Relaxed point defects in IrZn4 (I4/m)

Each is one defect in a periodic cell, named by the atoms that it adds and removes. Nearby atoms may have rearranged, and its site needn't be the most stable one. Unless it was free, the lattice is the bulk crystal's, which may come from another functional.

One Zn vacancy (Ir10Zn39), relaxed in r2SCAN:
49
Lattice="6.0522 6.0522 3.7552 -6.0522 0 7.5104 3.0261 -9.0783 -1.8776" pbc="T T T"
Zn 2.374 -7.316 -0.034
Zn 3.682 -4.86 0.011
Zn 1.252 -3.642 -0.004
Zn 1.707 0.808 1.676
Zn 1.813 -5.396 1.849
Zn 0.626 -7.866 1.876
Zn -0.649 -4.258 1.867
Zn 5.419 -4.254 1.891
Ir 3.043 -3 1.862
Zn 0.677 -1.758 1.879
Zn 6.686 -1.776 1.89
Zn 4.271 -0.63 1.857
Ir 3.086 3.039 1.945
Ir 0.07 -6.017 3.665
Zn 2.403 -1.23 3.75
Ir 0.007 -0.025 3.738
Zn 1.237 2.372 3.714
Ir 5.966 5.965 3.749
Zn 3.658 -4.799 3.759
Zn 1.263 -3.634 3.762
Zn -1.247 -2.436 3.762
Zn 4.8 -2.387 3.774
Ir 6.051 0.006 3.778
Zn 3.64 1.199 3.752
Zn 4.822 3.62 3.772
Zn -1.316 -8.267 3.941
Zn 1.767 -5.417 5.624
Zn -0.727 -4.505 5.625
Ir -2.998 -3.081 5.641
Zn 0.648 -1.789 5.628
Zn -1.777 -0.652 5.631
Zn 1.779 0.625 5.614
Zn -0.625 1.763 5.623
Ir 3.006 3.012 5.608
Ir 3.033 -3.033 5.666
Zn 4.263 -0.649 5.67
Zn 4.253 5.386 5.661
Zn 1.221 -3.669 7.486
Zn -1.241 -2.402 7.493
Zn -3.664 -1.217 7.485
Ir 0.013 -0.01 7.499
Zn 3.667 1.187 7.498
Zn -2.438 1.328 7.491
Zn 1.257 2.378 7.505
Zn 2.392 4.797 7.532
Zn 2.377 -1.25 7.558
Zn 1.791 0.632 9.401
Zn -0.634 1.754 9.37
Zn 0.659 4.271 9.377

One Ir vacancy (Ir9Zn40), relaxed in r2SCAN:
49
Lattice="6.0522 6.0522 3.7552 -6.0522 0 7.5104 3.0261 -9.0783 -1.8776" pbc="T T T"
Zn 2.401 -7.282 -0.044
Zn 3.677 -4.756 0.014
Zn 1.227 -3.62 -0.02
Zn 0.643 -1.783 1.838
Zn 1.773 0.635 1.825
Zn 0.65 -7.832 1.86
Zn 1.777 -5.386 1.875
Zn -0.641 -4.281 1.88
Zn 5.483 -4.234 1.89
Ir 3.033 -3.022 1.911
Zn 6.64 -1.788 1.878
Zn 4.266 -0.644 1.884
Ir 3.026 3.026 1.878
Ir -0.019 -6.053 3.736
Zn -1.221 -2.37 3.735
Ir 0.009 0.019 3.668
Zn 1.243 2.439 3.75
Zn -1.259 -8.46 3.806
Zn 3.679 -4.809 3.77
Zn 1.264 -3.67 3.787
Zn 4.789 -2.395 3.787
Zn 2.381 -1.249 3.767
Ir 6.037 -0.013 3.786
Zn 3.64 1.226 3.767
Zn 4.837 3.582 3.751
Zn -1.811 -6.609 5.637
Zn 1.783 -5.466 5.638
Zn -0.614 -4.252 5.621
Ir -3.011 -3.013 5.602
Zn 0.645 -1.778 5.621
Zn -1.763 -0.631 5.601
Zn 1.762 0.644 5.601
Zn -0.653 1.783 5.618
Zn 4.285 5.434 5.582
Ir 3.017 -3.045 5.72
Zn 4.248 -0.656 5.653
Ir 3.045 3.027 5.652
Zn -1.239 -2.383 7.504
Zn -3.614 -1.238 7.51
Zn 2.383 -1.243 7.55
Ir -0.006 -0.004 7.477
Zn -2.457 1.208 7.498
Zn 3.667 1.255 7.508
Zn 1.249 2.36 7.513
Zn 2.376 4.806 7.528
Zn 1.254 -3.661 7.562
Zn 1.799 0.594 9.408
Zn -0.651 1.73 9.374
Zn 0.625 4.255 9.431

One interstitial H atom (HIr3Zn12), relaxed in r2SCAN with the lattice free:
16
Lattice="-6.0877 0.0125 0 -6.0752 -6.1224 0 15.188 15.3061 5.6654" pbc="T T T"
Ir -6.112 -6.064 0
H -10.573 -5.909 0
Zn -8.482 -4.754 0
Zn -4.89 -3.63 0
Zn -7.316 -2.389 0
Zn -3.595 -1.386 0
Zn -1.837 -0.577 1.847
Zn -0.684 1.848 1.912
Ir 2.994 3.077 1.912
Zn 0.619 4.381 1.875
Zn -4.35 0.766 1.998
Zn -1.312 3.827 3.667
Zn 2.354 4.909 3.754
Ir 6.031 6.138 3.753
Zn 3.657 7.442 3.791
Zn 7.276 8.607 3.818
